Relaxed structures from a DFT study of Zn on Ga's site at the Ga core of the 30° Shockley partial in GaAs (F-43m)

They can include metastable forms and reference structures, such as a clean host or a free molecule. Learned potentials proposed many of the starting structures, and made any amorphous part.

The defect in the dipole's cell (As288Ga287Zn, net moment 1 μB), relaxed in r2SCAN:
576
Lattice="21.4436 -19.6645 0.9696 20.3312 19.6645 -0.8532 0 0 16.0337" pbc="T T T"
As 12.494 9.401 -0.36
Ga 28.726 10.236 -0.28
As 17.194 6.13 -0.184
Ga 26.456 6.949 -0.198
As 19.489 9.396 -0.165
As 26.428 9.397 -0.205
Ga 14.828 10.21 -0.236
Ga 21.805 10.213 -0.157
As 14.853 12.672 -0.213
As 21.915 2.853 -0.063
Ga 17.25 3.676 -0.117
Ga 24.215 3.674 -0.087
As 24.153 6.126 -0.144
Ga 19.512 6.942 -0.149
As 21.81 12.667 -0.125
Ga 17.185 13.487 -0.137
Ga 24.122 13.49 -0.15
As 17.246 15.945 -0.055
As 24.156 15.942 -0.077
Ga 19.581 16.777 -0.025
As 12.899 -0.435 0.098
Ga 15.159 0.397 0.051
Ga 22.035 0.401 0.061
Ga 12.952 -2.889 0.275
Ga 26.869 -2.863 0.253
As 29.296 -6.944 0.406
As 31.65 -3.592 0.408
Ga 10.727 -6.251 0.471
Ga 31.622 -6.077 0.5
As 10.717 -3.845 0.475
As 8.397 -6.996 0.602
Ga 6.126 -2.872 0.728
Ga 34.026 -2.856 0.813
As 6.21 -0.408 0.896
Ga 3.955 0.423 0.961
As 34.273 -0.422 1.123
As 41.208 -0.424 1.098
Ga 38.921 0.413 1.152
As 4.226 2.876 1.201
Ga 6.59 3.67 1.272
As 6.641 6.133 1.37
Ga 34.514 3.793 1.46
As 34.546 6.222 1.515
Zn 32.225 0.655 1.587
Ga 8.986 6.917 1.553
Ga 11.327 10.241 1.618
As 11.416 2.794 1.681
As 32.234 3.02 1.657
As 13.686 6.121 1.72
Ga 29.915 6.997 1.682
As 29.896 9.435 1.701
Ga 13.728 3.66 1.794
Ga 27.667 3.695 1.842
As 27.624 6.146 1.799
Ga 16.012 6.939 1.804
As 15.999 9.398 1.782
As 22.961 9.391 1.844
Ga 18.324 10.211 1.836
Ga 25.269 10.208 1.808
As 25.264 12.656 1.837
As 9.515 -0.609 1.942
As 18.431 2.855 1.911
As 25.382 2.855 1.923
Ga 20.74 3.671 1.925
As 20.678 6.123 1.864
Ga 22.988 6.94 1.857
As 18.34 12.668 1.867
Ga 20.661 13.488 1.889
Ga 25.54 0.404 2.037
As 20.712 15.944 1.969
Ga 23.032 16.778 1.952
As 16.271 -0.416 2.101
As 23.237 -0.418 2.065
As 30.163 -0.401 2.077
Ga 11.699 0.366 2.078
Ga 18.567 0.405 2.066
As 18.734 -16.787 2.192
Ga 21.05 -15.958 2.166
As 21.111 -13.502 2.244
As 21.05 -3.682 2.192
Ga 16.398 -2.866 2.211
Ga 23.362 -2.87 2.199
Ga 23.434 -12.686 2.258
Ga 16.519 -12.648 2.296
As 16.512 -10.204 2.325
As 23.454 -10.229 2.288
Ga 18.821 -9.395 2.285
Ga 25.779 -9.42 2.334
As 25.771 -6.961 2.31
As 18.796 -6.946 2.269
Ga 14.153 -6.144 2.343
Ga 21.107 -6.134 2.257
As 14.104 -3.694 2.288
As 28.063 -3.687 2.295
Ga 30.382 -2.832 2.34
Ga 28.096 -6.146 2.382
As 30.449 -10.268 2.485
Ga 11.878 -9.427 2.458
As 11.861 -6.989 2.485
As 32.789 -6.944 2.539
Ga 9.547 -2.962 2.457
Ga 7.235 -6.19 2.621
As 7.25 -3.755 2.684
Ga 35.13 -6.164 2.751
As 35.179 -3.702 2.828
Ga 37.531 -2.889 2.923
Ga 7.525 0.397 2.886
As 2.837 -0.422 2.965
Ga 0.555 0.418 3.022
As 37.721 -0.425 3.131
Ga 35.446 0.443 3.132
As 7.782 2.834 3.283
As 35.616 2.897 3.426
Ga 33.387 6.994 3.544
Ga 10.158 3.579 3.602
Ga 31.057 3.802 3.646
As 10.163 6.067 3.593
As 31.068 6.227 3.684
Ga 12.49 6.922 3.698
As 12.494 9.399 3.65
Ga 28.737 10.23 3.721
As 14.926 2.845 3.841
As 17.189 6.122 3.825
Ga 26.459 6.955 3.807
As 19.488 9.392 3.842
As 26.432 9.402 3.801
Ga 14.824 10.213 3.773
As 14.845 12.679 3.798
As 21.917 2.853 3.939
As 28.815 2.89 3.861
Ga 17.247 3.667 3.894
Ga 24.214 3.675 3.917
As 24.157 6.127 3.86
Ga 19.508 6.937 3.86
Ga 21.805 10.21 3.851
As 21.815 12.666 3.882
Ga 17.177 13.487 3.871
Ga 24.129 13.489 3.857
As 24.174 15.945 3.931
Ga 22.06 0.402 4.049
Ga 28.944 0.442 4
As 17.23 15.946 3.954
Ga 19.562 16.776 3.983
As 19.767 -0.418 4.061
As 26.673 -0.422 4.086
Ga 15.065 0.398 4.087
As 22.187 -16.785 4.164
Ga 17.597 -15.952 4.213
Ga 24.52 -15.958 4.179
As 17.577 -3.69 4.21
As 24.541 -3.69 4.228
Ga 19.878 -2.869 4.184
As 12.754 -0.438 4.178
As 17.645 -13.496 4.287
As 24.587 -13.502 4.266
Ga 19.959 -12.679 4.256
Ga 26.921 -12.695 4.332
As 19.971 -10.223 4.286
Ga 15.352 -9.407 4.341
Ga 22.289 -9.41 4.288
As 15.328 -6.961 4.33
As 22.272 -6.954 4.27
Ga 17.632 -6.14 4.274
Ga 24.592 -6.146 4.299
Ga 12.939 -2.885 4.294
Ga 26.862 -2.875 4.263
As 13.05 -10.238 4.428
As 26.95 -10.232 4.354
As 29.291 -6.949 4.416
As 31.632 -3.617 4.419
Ga 29.284 -9.424 4.463
Ga 10.684 -6.152 4.493
Ga 31.621 -6.102 4.512
As 10.647 -3.692 4.509
As 8.389 -6.993 4.606
Ga 6.162 -2.903 4.73
Ga 33.992 -2.883 4.826
As 6.344 -0.438 4.877
Ga 4.048 0.415 4.959
As 34.265 -0.415 5.149
As 41.135 -0.422 5.109
Ga 38.847 0.421 5.167
As 4.242 2.874 5.205
Ga 6.594 3.68 5.272
As 6.643 6.14 5.374
Ga 34.539 3.767 5.473
As 34.535 6.201 5.534
Ga 32.191 0.665 5.626
Ga 8.987 6.92 5.558
Ga 11.328 10.241 5.628
As 11.382 2.778 5.703
As 32.213 3.047 5.673
As 13.676 6.105 5.732
Ga 29.903 7.003 5.705
As 29.894 9.437 5.71
Ga 13.719 3.639 5.809
As 27.614 6.149 5.81
Ga 16.006 6.929 5.812
As 15.996 9.39 5.787
Ga 18.322 10.206 5.842
Ga 25.269 10.202 5.817
As 25.259 12.649 5.849
As 18.441 2.854 5.916
As 25.368 2.856 5.932
Ga 20.748 3.671 5.932
Ga 27.649 3.702 5.861
As 20.682 6.122 5.871
Ga 22.991 6.937 5.864
As 22.96 9.388 5.852
As 18.339 12.664 5.87
Ga 20.661 13.485 5.892
Ga 23.027 16.779 5.95
Ga 18.603 0.405 6.045
As 20.71 15.942 5.966
As 16.318 -0.425 6.059
As 23.201 -0.425 6.079
As 30.113 -0.416 6.07
Ga 25.487 0.404 6.059
As 18.716 -16.784 6.205
Ga 21.038 -15.955 6.177
As 21.044 -3.688 6.203
Ga 16.416 -2.876 6.207
Ga 23.353 -2.876 6.21
Ga 11.621 0.368 6.235
As 21.104 -13.5 6.255
Ga 16.512 -12.661 6.308
Ga 23.427 -12.681 6.268
As 16.506 -10.215 6.338
As 23.451 -10.225 6.297
Ga 18.817 -9.403 6.296
Ga 25.778 -9.417 6.346
As 18.792 -6.953 6.281
As 25.771 -6.956 6.321
Ga 14.167 -6.162 6.34
Ga 21.103 -6.141 6.268
As 14.126 -3.713 6.276
As 28.063 -3.678 6.311
Ga 11.883 -9.449 6.439
As 11.875 -7.015 6.439
Ga 28.099 -6.143 6.396
Ga 30.401 -2.87 6.374
As 30.45 -10.266 6.494
As 32.787 -6.946 6.555
Ga 7.233 -6.211 6.634
Ga 9.53 -3.013 6.614
As 7.228 -3.774 6.718
Ga 35.124 -6.15 6.763
As 35.16 -3.68 6.852
Ga 37.517 -2.884 6.933
As 2.834 -0.418 6.926
Ga 0.553 0.421 6.986
Ga 7.341 0.424 6.965
As 9.516 -0.62 7.238
As 37.664 -0.418 7.154
Ga 35.376 0.458 7.273
As 7.757 2.846 7.295
As 35.599 2.907 7.471
Ga 10.151 3.591 7.626
As 10.155 6.074 7.603
Ga 33.377 6.998 7.567
Ga 31.044 3.777 7.733
As 31.063 6.212 7.691
Ga 12.488 6.923 7.707
As 12.494 9.399 7.658
Ga 28.727 10.225 7.73
As 14.95 2.846 7.847
As 17.197 6.128 7.832
Ga 26.453 6.947 7.825
As 26.427 9.394 7.812
Ga 14.826 10.211 7.777
As 14.851 12.677 7.798
As 28.793 2.89 7.87
Ga 17.261 3.676 7.898
Ga 24.213 3.674 7.935
As 24.152 6.124 7.872
Ga 19.515 6.94 7.867
As 19.489 9.394 7.85
Ga 21.805 10.208 7.859
As 21.807 12.662 7.89
Ga 17.183 13.486 7.874
Ga 24.118 13.48 7.866
As 24.139 15.932 7.937
Ga 28.917 0.45 8.036
As 21.914 2.851 7.952
As 17.241 15.944 7.95
Ga 19.573 16.777 7.984
As 12.969 -0.462 8.128
As 19.744 -0.418 8.081
As 26.651 -0.423 8.074
Ga 15.216 0.406 8.061
Ga 22.039 0.399 8.071
As 22.188 -16.784 8.165
Ga 17.586 -15.952 8.231
Ga 24.521 -15.957 8.181
As 17.572 -3.689 8.223
As 24.534 -3.692 8.236
Ga 19.873 -2.869 8.195
As 17.639 -13.497 8.301
As 24.586 -13.501 8.269
Ga 19.954 -12.68 8.268
Ga 26.922 -12.699 8.341
As 19.97 -10.226 8.297
Ga 22.287 -9.412 8.299
As 15.322 -6.962 8.343
As 22.27 -6.957 8.28
Ga 17.627 -6.141 8.285
Ga 24.589 -6.147 8.309
Ga 12.991 -2.921 8.293
Ga 26.85 -2.873 8.279
As 13.036 -10.226 8.441
As 26.95 -10.234 8.363
Ga 15.345 -9.41 8.353
As 29.291 -6.947 8.428
As 31.643 -3.609 8.449
Ga 29.283 -9.423 8.472
Ga 10.736 -6.305 8.482
Ga 31.621 -6.094 8.526
As 10.759 -3.898 8.487
As 8.397 -7.008 8.613
Ga 6.106 -2.901 8.74
Ga 34.001 -2.81 8.863
As 6.141 -0.43 8.897
Ga 3.902 0.439 8.98
As 41.182 -0.422 9.097
Ga 38.897 0.417 9.147
As 34.137 -0.358 9.246
As 4.222 2.882 9.218
Ga 6.589 3.676 9.293
As 6.639 6.137 9.39
Ga 34.486 3.761 9.518
As 34.529 6.197 9.55
Ga 8.984 6.922 9.572
Ga 11.329 10.242 9.637
As 11.43 2.804 9.692
As 32.187 3.004 9.706
As 13.691 6.124 9.737
Ga 29.899 7.015 9.708
As 29.892 9.447 9.717
As 9.584 -0.626 9.786
Ga 13.746 3.666 9.811
As 27.618 6.143 9.822
Ga 16.017 6.941 9.819
As 16.002 9.398 9.794
Ga 25.271 10.209 9.826
As 18.439 2.856 9.928
As 25.376 2.856 9.947
Ga 20.747 3.672 9.945
Ga 27.665 3.691 9.902
As 20.682 6.125 9.882
Ga 22.992 6.94 9.877
As 22.962 9.392 9.861
Ga 18.326 10.211 9.85
As 18.34 12.668 9.88
As 25.266 12.657 9.853
Ga 20.66 13.487 9.903
As 30.034 -0.412 10.033
As 20.707 15.942 9.979
Ga 23.024 16.775 9.967
As 16.305 -0.419 10.112
As 23.21 -0.423 10.088
Ga 11.775 0.386 10.064
Ga 18.595 0.407 10.082
Ga 25.5 0.405 10.072
As 18.724 -16.787 10.21
Ga 21.042 -15.956 10.182
As 21.044 -3.687 10.212
Ga 16.418 -2.871 10.226
Ga 23.354 -2.874 10.222
As 21.106 -13.502 10.262
Ga 16.504 -12.663 10.323
Ga 23.428 -12.686 10.278
As 16.505 -10.216 10.347
As 23.45 -10.229 10.307
Ga 18.815 -9.404 10.305
As 18.792 -6.953 10.29
As 25.766 -6.962 10.33
Ga 21.103 -6.14 10.277
As 14.128 -3.709 10.308
As 28.047 -3.687 10.321
Ga 25.775 -9.419 10.355
Ga 14.165 -6.159 10.358
Ga 28.09 -6.146 10.405
Ga 9.565 -3.013 10.422
Ga 30.363 -2.833 10.367
Ga 32.162 0.662 10.404
As 30.449 -10.265 10.503
Ga 11.883 -9.443 10.476
As 11.874 -7.009 10.499
As 32.794 -6.945 10.561
Ga 7.24 -6.195 10.633
As 7.254 -3.754 10.691
Ga 35.134 -6.156 10.763
As 35.191 -3.695 10.841
Ga 7.496 0.399 10.792
Ga 37.547 -2.891 10.937
As 2.814 -0.425 10.976
Ga 0.54 0.422 11.024
As 37.779 -0.435 11.139
Ga 35.503 0.377 11.212
As 7.803 2.819 11.285
As 35.618 2.861 11.46
Ga 10.18 3.584 11.624
As 10.165 6.07 11.606
Ga 33.381 7.002 11.577
Ga 31.082 3.858 11.726
As 31.052 6.27 11.704
Ga 12.494 6.924 11.715
As 12.496 9.4 11.667
Ga 28.734 10.241 11.74
As 17.193 6.127 11.841
Ga 26.46 6.956 11.832
As 26.432 9.405 11.821
Ga 14.829 10.211 11.786
As 14.852 12.673 11.806
As 14.937 2.852 11.858
As 28.844 2.866 11.883
Ga 17.255 3.672 11.911
Ga 24.217 3.675 11.945
As 24.158 6.128 11.881
Ga 19.512 6.941 11.877
As 19.49 9.397 11.859
Ga 21.807 10.214 11.869
As 21.816 12.67 11.898
Ga 17.183 13.484 11.887
Ga 24.131 13.493 11.874
As 24.177 15.948 11.942
As 21.918 2.854 11.963
As 17.241 15.94 11.969
Ga 19.57 16.774 11.999
As 19.768 -0.416 12.093
As 26.636 -0.423 12.107
Ga 15.093 0.405 12.081
Ga 22.06 0.404 12.084
Ga 28.917 0.389 12.062
As 22.185 -16.783 12.177
Ga 17.581 -15.956 12.233
Ga 24.518 -15.956 12.198
As 17.579 -3.688 12.234
As 24.532 -3.693 12.248
Ga 19.879 -2.868 12.207
As 12.792 -0.439 12.15
As 17.643 -13.5 12.308
As 24.587 -13.5 12.283
Ga 19.955 -12.68 12.276
As 19.969 -10.225 12.306
Ga 22.286 -9.411 12.307
As 22.268 -6.956 12.29
Ga 17.633 -6.138 12.294
Ga 24.587 -6.147 12.319
Ga 12.948 -2.889 12.297
Ga 26.848 -2.869 12.291
Ga 26.922 -12.693 12.353
As 26.952 -10.229 12.371
Ga 15.352 -9.403 12.363
As 15.33 -6.958 12.354
As 29.299 -6.94 12.433
As 31.659 -3.588 12.432
As 13.052 -10.231 12.455
Ga 29.287 -9.416 12.481
Ga 10.688 -6.151 12.488
Ga 31.628 -6.075 12.525
As 10.656 -3.692 12.491
As 8.39 -6.982 12.623
Ga 6.167 -2.896 12.744
Ga 34.044 -2.851 12.849
As 6.374 -0.433 12.843
Ga 4.064 0.412 12.946
Ga 32.263 0.657 12.901
As 41.173 -0.427 13.125
As 34.394 -0.432 13.24
Ga 38.9 0.42 13.177
As 4.247 2.869 13.216
Ga 6.606 3.661 13.289
As 6.649 6.128 13.385
Ga 34.518 3.762 13.488
As 34.542 6.2 13.553
Ga 8.991 6.917 13.576
Ga 11.327 10.246 13.643
As 11.401 2.798 13.709
As 32.235 2.986 13.668
As 13.684 6.116 13.749
Ga 29.898 7.028 13.727
As 29.89 9.458 13.733
Ga 13.727 3.652 13.827
As 27.62 6.143 13.829
Ga 16.011 6.938 13.829
As 16 9.397 13.804
Ga 25.269 10.209 13.835
As 18.438 2.857 13.937
Ga 27.676 3.687 13.871
As 20.681 6.125 13.89
Ga 22.991 6.94 13.883
As 22.961 9.392 13.87
Ga 18.325 10.211 13.86
As 18.343 12.668 13.89
As 25.263 12.656 13.866
Ga 20.664 13.49 13.911
As 30.262 -0.344 14.027
As 25.383 2.857 13.955
Ga 20.745 3.673 13.952
As 20.718 15.946 13.986
Ga 23.04 16.783 13.969
As 16.298 -0.417 14.084
As 23.211 -0.42 14.114
Ga 11.599 0.373 14.145
Ga 18.588 0.407 14.07
Ga 25.503 0.405 14.1
As 18.725 -16.783 14.217
Ga 21.041 -15.953 14.193
As 21.044 -3.684 14.226
Ga 16.404 -2.868 14.224
Ga 23.354 -2.872 14.233
As 21.109 -13.498 14.271
Ga 16.511 -12.656 14.327
Ga 23.43 -12.678 14.287
As 23.455 -10.222 14.314
Ga 18.818 -9.399 14.315
As 25.779 -6.95 14.336
As 18.792 -6.948 14.302
Ga 21.103 -6.137 14.288
As 14.112 -3.698 14.3
As 28.082 -3.662 14.32
As 16.509 -10.21 14.359
Ga 25.782 -9.411 14.363
Ga 14.159 -6.146 14.357
Ga 28.107 -6.126 14.408
Ga 30.407 -2.786 14.356
As 30.452 -10.268 14.509
Ga 11.877 -9.422 14.458
As 11.864 -6.987 14.459
As 32.79 -6.94 14.567
Ga 9.534 -2.965 14.579
Ga 7.234 -6.193 14.656
As 7.239 -3.759 14.732
Ga 35.135 -6.168 14.775
As 35.192 -3.713 14.856
As 2.869 -0.417 14.939
Ga 7.405 0.406 14.946
Ga 37.54 -2.888 14.952
As 9.574 -0.601 15.05
Ga 0.581 0.419 15.009
As 37.769 -0.429 15.17
Ga 35.507 0.438 15.253
As 7.767 2.836 15.311
As 35.622 2.899 15.469
Ga 10.155 3.581 15.64
As 10.159 6.068 15.618
Ga 33.379 7.017 15.57
Ga 31.092 3.775 15.701
As 31.073 6.213 15.691
Ga 12.488 6.925 15.723
As 14.941 2.845 15.866
As 28.835 2.883 15.881
Ga 29.042 0.435 16.031
As 19.735 -0.414 16.105
As 26.735 -0.41 16.09
As 22.195 -16.784 16.18
Ga 24.53 -15.962 16.198
Ga 17.594 -15.949 16.243
As 17.562 -3.68 16.242
Ga 19.866 -2.865 16.214
As 17.651 -13.493 16.314
As 24.592 -13.504 16.284
Ga 19.962 -12.676 16.284
As 19.976 -10.221 16.313
Ga 22.292 -9.406 16.315
As 22.277 -6.951 16.296
Ga 17.621 -6.131 16.303
Ga 24.597 -6.14 16.323
As 24.549 -3.684 16.252
Ga 26.929 -12.704 16.354
As 26.954 -10.237 16.377
Ga 15.343 -9.396 16.369
As 15.315 -6.948 16.362
As 13.034 -10.206 16.456
Ga 29.287 -9.421 16.486
